Relaxed structures from a DFT study of interstitial O at the 1/2⟨110⟩ edge dislocation in Al (Fm-3m)

They can include metastable forms and reference structures, such as a clean host or a free molecule. Learned potentials proposed many of the starting structures, and made any amorphous part.

The defect in the perfect supercell (Al288O), relaxed in PBEsol with the first 48 atoms held:
289
Lattice="22.7141 0 0 11.357 20.8642 0 0 0 9.8355" pbc="T T T"
Al 11.357 0 0
Al 8.518 6.955 0
Al 11.357 6.955 0
Al 14.196 6.955 0
Al 22.714 13.91 0
Al 18.455 9.273 0.82
Al 26.973 9.273 0.82
Al 11.357 4.637 1.639
Al 19.875 11.591 1.639
Al 22.714 11.591 1.639
Al 25.553 11.591 1.639
Al 22.714 18.546 1.639
Al 9.937 6.955 2.459
Al 12.777 6.955 2.459
Al 11.357 2.318 3.279
Al 5.679 9.273 3.279
Al 17.036 9.273 3.279
Al 19.875 9.273 3.279
Al 25.553 9.273 3.279
Al 22.714 16.228 3.279
Al 9.937 4.637 4.098
Al 12.777 4.637 4.098
Al 21.294 11.591 4.098
Al 24.134 11.591 4.098
Al 11.357 0 4.918
Al 8.518 6.955 4.918
Al 11.357 6.955 4.918
Al 14.196 6.955 4.918
Al 22.714 13.91 4.918
Al 18.455 9.273 5.737
Al 26.973 9.273 5.737
Al 11.357 4.637 6.557
Al 19.875 11.591 6.557
Al 22.714 11.591 6.557
Al 25.553 11.591 6.557
Al 22.714 18.546 6.557
Al 9.937 6.955 7.377
Al 12.777 6.955 7.377
Al 11.357 2.318 8.196
Al 5.679 9.273 8.196
Al 17.036 9.273 8.196
Al 19.875 9.273 8.196
Al 25.553 9.273 8.196
Al 22.714 16.228 8.196
Al 9.937 4.637 9.016
Al 12.777 4.637 9.016
Al 21.294 11.591 9.016
Al 24.134 11.591 9.016
Al 14.19 0.003 0.004
Al 17.029 0 0
Al 22.717 0.147 0.008
Al 5.681 6.957 -0.001
Al 17.033 6.956 0.001
Al 19.875 6.96 0.002
Al 22.716 6.962 0
Al 8.513 13.905 0.003
Al 11.354 13.908 0.005
Al 14.2 13.903 0.004
Al 25.55 13.909 -0.001
Al 28.386 13.904 0
O 11.353 19.129 0.008
Al 4.262 2.326 0.821
Al 7.104 2.321 0.82
Al 9.94 2.319 0.82
Al 12.775 2.32 0.821
Al 15.612 2.321 0.823
Al 18.451 2.326 0.825
Al 1.432 2.358 0.828
Al 21.286 2.361 0.829
Al 7.099 9.272 0.821
Al 9.935 9.27 0.821
Al 12.775 9.27 0.82
Al 15.614 9.271 0.822
Al 21.296 9.274 0.821
Al 24.135 9.275 0.82
Al 9.918 16.212 0.832
Al 12.795 16.215 0.836
Al 15.633 16.219 0.823
Al 18.462 16.228 0.815
Al 21.299 16.227 0.819
Al 24.132 16.229 0.821
Al 26.964 16.227 0.819
Al 29.792 16.216 0.822
Al 5.683 4.639 1.64
Al 8.521 4.638 1.639
Al 14.193 4.638 1.639
Al 17.032 4.639 1.641
Al 2.847 4.65 1.643
Al 19.87 4.651 1.644
Al 22.716 4.656 1.643
Al 8.518 11.586 1.643
Al 11.353 11.591 1.645
Al 14.194 11.587 1.643
Al 17.038 11.59 1.639
Al 28.391 11.587 1.64
Al 17.043 18.545 1.634
Al 19.881 18.544 1.639
Al 25.547 18.546 1.64
Al 28.382 18.546 1.639
Al 31.212 18.533 1.649
Al 14.212 18.534 1.65
Al 11.364 18.503 1.785
Al 1.419 0.012 2.482
Al 4.258 0 2.458
Al 9.939 0.001 2.459
Al 12.775 0.003 2.459
Al 15.614 0.001 2.458
Al 18.455 0.004 2.459
Al 21.299 0.014 2.485
Al 4.264 6.96 2.46
Al 7.1 6.957 2.459
Al 15.613 6.954 2.461
Al 18.451 6.957 2.463
Al 21.296 6.961 2.462
Al 24.135 6.961 2.46
Al 9.935 13.902 2.466
Al 12.777 13.902 2.467
Al 15.619 13.904 2.461
Al 18.457 13.907 2.456
Al 21.297 13.909 2.458
Al 24.132 13.909 2.46
Al 26.969 13.91 2.458
Al 29.81 13.903 2.462
Al 18.458 20.862 2.454
Al 2.841 2.325 3.279
Al 5.678 2.321 3.276
Al 8.52 2.317 3.279
Al 14.193 2.319 3.28
Al 17.037 2.318 3.278
Al 19.875 2.326 3.281
Al 22.715 2.334 3.293
Al 8.518 9.269 3.278
Al 11.356 9.271 3.279
Al 14.195 9.27 3.28
Al 22.713 9.276 3.281
Al 11.358 16.199 3.308
Al 14.206 16.216 3.287
Al 17.043 16.226 3.274
Al 19.88 16.23 3.276
Al 25.549 16.23 3.278
Al 28.383 16.225 3.278
Al 31.221 16.216 3.292
Al 4.261 4.641 4.1
Al 7.099 4.636 4.099
Al 15.616 4.635 4.099
Al 18.456 4.639 4.103
Al 21.295 4.643 4.099
Al 24.137 4.645 4.097
Al 7.097 11.586 4.098
Al 9.934 11.585 4.102
Al 12.777 11.585 4.1
Al 15.615 11.586 4.098
Al 18.457 11.588 4.098
Al 26.972 11.588 4.097
Al 12.795 18.54 4.137
Al 15.627 18.544 4.091
Al 18.463 18.547 4.093
Al 21.296 18.547 4.097
Al 24.131 18.546 4.1
Al 29.8 18.544 4.096
Al 32.636 18.538 4.141
Al 26.965 18.55 4.098
Al 0.001 0.005 4.941
Al 2.844 0 4.919
Al 8.523 0.003 4.916
Al 14.194 0.003 4.92
Al 17.033 -0.001 4.918
Al 19.87 0 4.924
Al 5.679 6.955 4.92
Al 17.034 6.955 4.919
Al 19.875 6.959 4.919
Al 22.715 6.963 4.914
Al 25.555 6.96 4.919
Al 8.513 13.9 4.921
Al 11.356 13.893 4.93
Al 14.197 13.9 4.919
Al 17.04 13.904 4.916
Al 19.877 13.91 4.918
Al 25.552 13.909 4.918
Al 28.387 13.903 4.916
Al 17.039 20.861 4.914
Al 1.424 2.327 5.741
Al 4.265 2.324 5.733
Al 7.102 2.321 5.737
Al 9.941 2.32 5.737
Al 12.774 2.32 5.737
Al 15.614 2.318 5.739
Al 18.451 2.323 5.74
Al 21.294 2.327 5.744
Al 7.098 9.271 5.738
Al 9.937 9.269 5.736
Al 12.774 9.27 5.738
Al 15.616 9.271 5.737
Al 21.294 9.277 5.738
Al 24.136 9.276 5.738
Al 9.927 16.21 5.745
Al 12.782 16.21 5.743
Al 15.631 16.219 5.732
Al 18.462 16.225 5.732
Al 21.295 16.225 5.736
Al 24.131 16.227 5.737
Al 26.964 16.225 5.735
Al 29.796 16.218 5.734
Al 14.232 18.539 6.542
Al 17.056 18.541 6.549
Al 31.194 18.539 6.543
Al 2.842 4.643 6.554
Al 5.681 4.639 6.556
Al 8.517 4.637 6.558
Al 14.196 4.637 6.557
Al 17.034 4.639 6.559
Al 19.877 4.643 6.556
Al 22.715 4.652 6.554
Al 8.517 11.584 6.557
Al 11.357 11.583 6.561
Al 14.195 11.586 6.557
Al 17.037 11.586 6.556
Al 28.391 11.587 6.555
Al 11.351 18.528 6.561
Al 19.882 18.544 6.553
Al 25.544 18.548 6.558
Al 28.371 18.544 6.552
Al 1.436 0.017 7.374
Al 4.277 0.008 7.371
Al 7.105 0 7.374
Al 9.94 0.002 7.376
Al 12.774 0.001 7.377
Al 15.61 -0.002 7.38
Al 18.439 0.006 7.376
Al 21.277 0.011 7.373
Al 4.261 6.957 7.377
Al 7.099 6.955 7.377
Al 15.614 6.954 7.377
Al 18.456 6.957 7.377
Al 21.295 6.962 7.372
Al 24.137 6.961 7.372
Al 9.933 13.9 7.381
Al 12.776 13.9 7.38
Al 15.623 13.897 7.372
Al 18.46 13.906 7.375
Al 21.295 13.91 7.375
Al 24.133 13.908 7.375
Al 26.967 13.905 7.377
Al 29.803 13.896 7.374
Al 2.85 2.336 8.192
Al 5.685 2.322 8.197
Al 8.518 2.317 8.197
Al 14.193 2.317 8.2
Al 17.031 2.322 8.199
Al 19.866 2.333 8.192
Al 22.718 2.362 8.185
Al 8.518 9.271 8.198
Al 11.357 9.272 8.197
Al 14.193 9.272 8.195
Al 22.714 9.275 8.196
Al 11.354 16.214 8.189
Al 14.229 16.196 8.184
Al 17.054 16.218 8.191
Al 19.884 16.225 8.195
Al 25.546 16.226 8.198
Al 28.373 16.217 8.193
Al 31.199 16.199 8.186
Al 32.534 18.495 8.95
Al 4.261 4.641 9.017
Al 7.1 4.636 9.018
Al 15.613 4.637 9.017
Al 18.454 4.641 9.016
Al 21.295 4.655 9.013
Al 24.135 4.657 9.012
Al 7.096 11.586 9.019
Al 9.937 11.591 9.021
Al 12.775 11.589 9.018
Al 15.617 11.586 9.017
Al 18.459 11.589 9.016
Al 26.969 11.589 9.017
Al 12.893 18.494 8.959
Al 15.66 18.541 9.011
Al 18.474 18.547 9.012
Al 21.298 18.546 9.015
Al 24.13 18.547 9.018
Al 26.956 18.548 9.017
Al 29.769 18.54 9.011
Al 2.856 0.014 9.834
Al 5.687 0.001 9.834
Al 8.522 0.002 9.832
Al 19.858 0.011 9.83
Al 25.557 6.96 9.833
Al 17.04 13.905 9.833
Al 19.879 13.909 9.834
